Relaxed crystal structures

Hg7Cd24MoTe32 (P-42m), relaxed in r2SCAN+rVV10:
{"group": "P-42m", "cell": {"a": 13.105, "c": 12.876}, "sites": [["Hg", "1a", 0, 0, 0], ["Hg", "2e", 0.5, 0, 0], ["Hg", "4n", 0.2529, 0.2529, 0.4962], ["Cd", "1b", 0.5, 0.5, 0.5], ["Cd", "1c", 0, 0, 0.5], ["Cd", "2f", 0.5, 0, 0.5], ["Cd", "4n", 0.2432, 0.2432, 0.0044], ["Cd", "8o", 0.0015, 0.2511, 0.7466], ["Cd", "8o", 0.2524, 0.497, 0.756], ["Mo", "1d", 0.5, 0.5, 0], ["Te", "4n", 0.1236, 0.1236, 0.872], ["Te", "4n", 0.1253, 0.1253, 0.3757], ["Te", "4n", 0.3724, 0.3724, 0.8883], ["Te", "4n", 0.3776, 0.3776, 0.3696], ["Te", "8o", 0.1234, 0.3746, 0.127], ["Te", "8o", 0.128, 0.3766, 0.6246]]}

Hg7Cd24TaTe32 (P-42m), relaxed in r2SCAN+rVV10:
{"group": "P-42m", "cell": {"a": 13.053, "c": 13.056}, "sites": [["Hg", "1a", 0, 0, 0], ["Hg", "2e", 0.5, 0, 0], ["Hg", "4n", 0.2492, 0.2492, 0.4999], ["Cd", "1b", 0.5, 0.5, 0.5], ["Cd", "1c", 0, 0, 0.5], ["Cd", "2f", 0.5, 0, 0.5], ["Cd", "4n", 0.2497, 0.2497, 0.0011], ["Cd", "8o", 0.0002, 0.25, 0.75], ["Cd", "8o", 0.2496, 0.4984, 0.2507], ["Ta", "1d", 0.5, 0.5, 0], ["Te", "4n", 0.1244, 0.1244, 0.3742], ["Te", "4n", 0.1262, 0.1262, 0.8748], ["Te", "4n", 0.3754, 0.3754, 0.3751], ["Te", "4n", 0.3796, 0.3796, 0.8793], ["Te", "8o", 0.1252, 0.3748, 0.1251], ["Te", "8o", 0.1253, 0.3756, 0.626]]}

Hg7Cd24PtTe32 (P2), relaxed in r2SCAN+rVV10:
{"group": "P2", "cell": {"a": 13.037, "b": 12.929, "c": 13.043, "beta": 90.44}, "sites": [["Hg", "1a", 0, 0, 0], ["Hg", "1a", 0, 0.496, 0], ["Hg", "1c", 0.5, 0.4999, 0], ["Hg", "2e", 0.2504, 0.2522, 0.5028], ["Hg", "2e", 0.2511, 0.748, 0.5008], ["Cd", "1b", 0, 0.0008, 0.5], ["Cd", "1b", 0, 0.4999, 0.5], ["Cd", "1d", 0.5, 0.0002, 0.5], ["Cd", "1d", 0.5, 0.4967, 0.5], ["Cd", "2e", 0.0007, 0.7484, 0.751], ["Cd", "2e", 0.0026, 0.2512, 0.7502], ["Cd", "2e", 0.2447, 0.0027, 0.2553], ["Cd", "2e", 0.25, 0.499, 0.2498], ["Cd", "2e", 0.2525, 0.7543, 0.0035], ["Cd", "2e", 0.2529, 0.5015, 0.7529], ["Cd", "2e", 0.2542, 0.9998, 0.7542], ["Cd", "2e", 0.2559, 0.2427, 0.9996], ["Cd", "2e", 0.4967, 0.7543, 0.2477], ["Cd", "2e", 0.4998, 0.2425, 0.7559], ["Pt", "1c", 0.5, 0.9796, 0], ["Te", "2e", 0.123, 0.8734, 0.3764], ["Te", "2e", 0.1238, 0.1273, 0.1258], ["Te", "2e", 0.1243, 0.3753, 0.3749], ["Te", "2e", 0.1258, 0.6236, 0.6264], ["Te", "2e", 0.1259, 0.6254, 0.1242], ["Te", "2e", 0.1255, 0.8752, 0.8753], ["Te", "2e", 0.1272, 0.124, 0.6275], ["Te", "2e", 0.1302, 0.3728, 0.8767], ["Te", "2e", 0.3745, 0.1268, 0.3763], ["Te", "2e", 0.3739, 0.8876, 0.1263], ["Te", "2e", 0.3753, 0.3744, 0.1248], ["Te", "2e", 0.3762, 0.6248, 0.374], ["Te", "2e", 0.3759, 0.8758, 0.6254], ["Te", "2e", 0.3765, 0.6303, 0.8765], ["Te", "2e", 0.3776, 0.3736, 0.6304], ["Te", "2e", 0.3877, 0.1106, 0.8876]]}

Hg7Cd24NbTe32 (Cm), relaxed in r2SCAN+rVV10:
{"group": "Cm", "cell": {"a": 18.466, "b": 18.406, "c": 13.037, "beta": 90.25}, "sites": [["Hg", "2a", 0, 0, 0], ["Hg", "2a", 0.2469, 0, 0.5022], ["Hg", "2a", 0.4995, 0, 0.0026], ["Hg", "4b", 0.2495, 0.2502, 0.0011], ["Hg", "4b", 0.4988, 0.2502, 0.5022], ["Cd", "2a", 0.2493, 0, 0.0021], ["Cd", "2a", 0.4944, 0, 0.4989], ["Cd", "2a", 0.7493, 0, 0.0022], ["Cd", "2a", 0.999, 0, 0.5], ["Cd", "4b", 0.123, 0.3712, 0.7568], ["Cd", "4b", 0.1243, 0.1256, 0.7513], ["Cd", "4b", 0.1255, 0.1254, 0.2512], ["Cd", "4b", 0.1271, 0.3756, 0.254], ["Cd", "4b", 0.2499, 0.2527, 0.4992], ["Cd", "4b", 0.374, 0.1254, 0.7518], ["Cd", "4b", 0.3743, 0.3772, 0.7486], ["Cd", "4b", 0.3748, 0.125, 0.2522], ["Cd", "4b", 0.375, 0.376, 0.2521], ["Cd", "4b", 0.4985, 0.2512, 0.0043], ["Nb", "2a", 0.7367, 0, 0.5149], ["Te", "2a", 0.1226, 0, 0.6274], ["Te", "2a", 0.1249, 0, 0.1268], ["Te", "2a", 0.3725, 0, 0.6274], ["Te", "2a", 0.3742, 0, 0.1273], ["Te", "2a", 0.6138, 0, 0.6373], ["Te", "2a", 0.6252, 0, 0.1273], ["Te", "2a", 0.8701, 0, 0.617], ["Te", "2a", 0.8751, 0, 0.1254], ["Te", "4b", 0.0007, 0.1251, 0.3754], ["Te", "4b", 0.0006, 0.3749, 0.3758], ["Te", "4b", 0.125, 0.2511, 0.1274], ["Te", "4b", 0.1255, 0.2502, 0.6254], ["Te", "4b", 0.2493, 0.1247, 0.8762], ["Te", "4b", 0.2501, 0.1261, 0.3769], ["Te", "4b", 0.2504, 0.3757, 0.8756], ["Te", "4b", 0.2522, 0.3823, 0.3812], ["Te", "4b", 0.3741, 0.2504, 0.6266], ["Te", "4b", 0.374, 0.2505, 0.1284], ["Te", "4b", 0.498, 0.1264, 0.879], ["Te", "4b", 0.499, 0.3745, 0.8747]]}

HgCd3Te4 (I-42m), relaxed in HSEsol:
{"group": "I-42m", "cell": {"a": 6.474, "c": 12.957}, "sites": [["Hg", "2a", 0, 0, 0], ["Cd", "2b", 0, 0, 0.5], ["Cd", "4d", 0, 0.5, 0.25], ["Te", "8i", 0.2499, 0.2499, 0.3749]]}

Hg7Cd24PdTe32 (P2), relaxed in r2SCAN+rVV10:
{"group": "P2", "cell": {"a": 13.037, "b": 12.933, "c": 13.046, "beta": 90.47}, "sites": [["Hg", "1a", 0, 0, 0], ["Hg", "1a", 0, 0.496, 0], ["Hg", "1c", 0.5, 0.4998, 0], ["Hg", "2e", 0.2505, 0.251, 0.5022], ["Hg", "2e", 0.251, 0.7476, 0.5009], ["Cd", "1b", 0, 0.0005, 0.5], ["Cd", "1b", 0, 0.4994, 0.5], ["Cd", "1d", 0.5, 0.4964, 0.5], ["Cd", "1d", 0.5, 0.9999, 0.5], ["Cd", "2e", 0.0009, 0.7479, 0.751], ["Cd", "2e", 0.0022, 0.2502, 0.7503], ["Cd", "2e", 0.2453, 0.9998, 0.2547], ["Cd", "2e", 0.2499, 0.4984, 0.2498], ["Cd", "2e", 0.2525, 0.7536, 0.0038], ["Cd", "2e", 0.2528, 0.5005, 0.7529], ["Cd", "2e", 0.254, 0.9991, 0.754], ["Cd", "2e", 0.2552, 0.2429, 0.9998], ["Cd", "2e", 0.4963, 0.7534, 0.2478], ["Cd", "2e", 0.5, 0.2427, 0.2449], ["Pd", "1c", 0.5, 0.9833, 0], ["Te", "2e", 0.1226, 0.8727, 0.3768], ["Te", "2e", 0.1244, 0.1262, 0.1262], ["Te", "2e", 0.1243, 0.3747, 0.3749], ["Te", "2e", 0.1258, 0.623, 0.6265], ["Te", "2e", 0.1257, 0.6249, 0.1244], ["Te", "2e", 0.1256, 0.8747, 0.8755], ["Te", "2e", 0.1271, 0.1237, 0.6274], ["Te", "2e", 0.1296, 0.3724, 0.8766], ["Te", "2e", 0.3742, 0.1256, 0.3758], ["Te", "2e", 0.3741, 0.8859, 0.1262], ["Te", "2e", 0.3752, 0.3741, 0.1248], ["Te", "2e", 0.376, 0.6242, 0.3742], ["Te", "2e", 0.3763, 0.6296, 0.8763], ["Te", "2e", 0.376, 0.8753, 0.6255], ["Te", "2e", 0.3773, 0.3732, 0.6297], ["Te", "2e", 0.3862, 0.1124, 0.8861]]}

Hg7Cd24AuTe32 (P-42m), relaxed in r2SCAN+rVV10:
{"group": "P-42m", "cell": {"a": 13.012, "c": 13.022}, "sites": [["Hg", "1a", 0, 0, 0], ["Hg", "2e", 0.5, 0, 0], ["Hg", "4n", 0.2506, 0.2506, 0.5002], ["Cd", "1b", 0.5, 0.5, 0.5], ["Cd", "1c", 0, 0, 0.5], ["Cd", "2f", 0.5, 0, 0.5], ["Cd", "4n", 0.2523, 0.2523, 0.002], ["Cd", "8o", 0.0002, 0.2503, 0.7504], ["Cd", "8o", 0.252, 0.4979, 0.2479], ["Au", "1d", 0.5, 0.5, 0], ["Te", "4n", 0.1248, 0.1248, 0.6253], ["Te", "4n", 0.1257, 0.1257, 0.125], ["Te", "4n", 0.3755, 0.3755, 0.6261], ["Te", "4n", 0.3791, 0.3791, 0.121], ["Te", "8o", 0.125, 0.3754, 0.3744], ["Te", "8o", 0.126, 0.3749, 0.8749]]}

Hg7Cd24WTe32 (P222), relaxed in r2SCAN+rVV10:
{"group": "P222", "cell": {"a": 12.88, "b": 13.096, "c": 13.102}, "sites": [["Hg", "1a", 0, 0, 0], ["Hg", "1b", 0.5, 0, 0], ["Hg", "1c", 0, 0.5, 0], ["Hg", "4u", 0.2458, 0.2513, 0.5014], ["Cd", "1d", 0, 0, 0.5], ["Cd", "1f", 0.5, 0, 0.5], ["Cd", "1g", 0, 0.5, 0.5], ["Cd", "1h", 0.5, 0.5, 0.5], ["Cd", "4u", 0.0029, 0.2525, 0.2472], ["Cd", "4u", 0.247, 0.0012, 0.751], ["Cd", "4u", 0.2563, 0.2529, 0.9975], ["Cd", "4u", 0.2564, 0.498, 0.7526], ["Cd", "4u", 0.4962, 0.2438, 0.2561], ["W", "1e", 0.5, 0.5, 0], ["Te", "4u", 0.1234, 0.1253, 0.3739], ["Te", "4u", 0.1243, 0.377, 0.6289], ["Te", "4u", 0.1252, 0.1285, 0.8762], ["Te", "4u", 0.1301, 0.3769, 0.1231], ["Te", "4u", 0.3726, 0.1233, 0.6236], ["Te", "4u", 0.3733, 0.1237, 0.1255], ["Te", "4u", 0.374, 0.3748, 0.3767], ["Te", "4u", 0.3896, 0.3749, 0.8745]]}
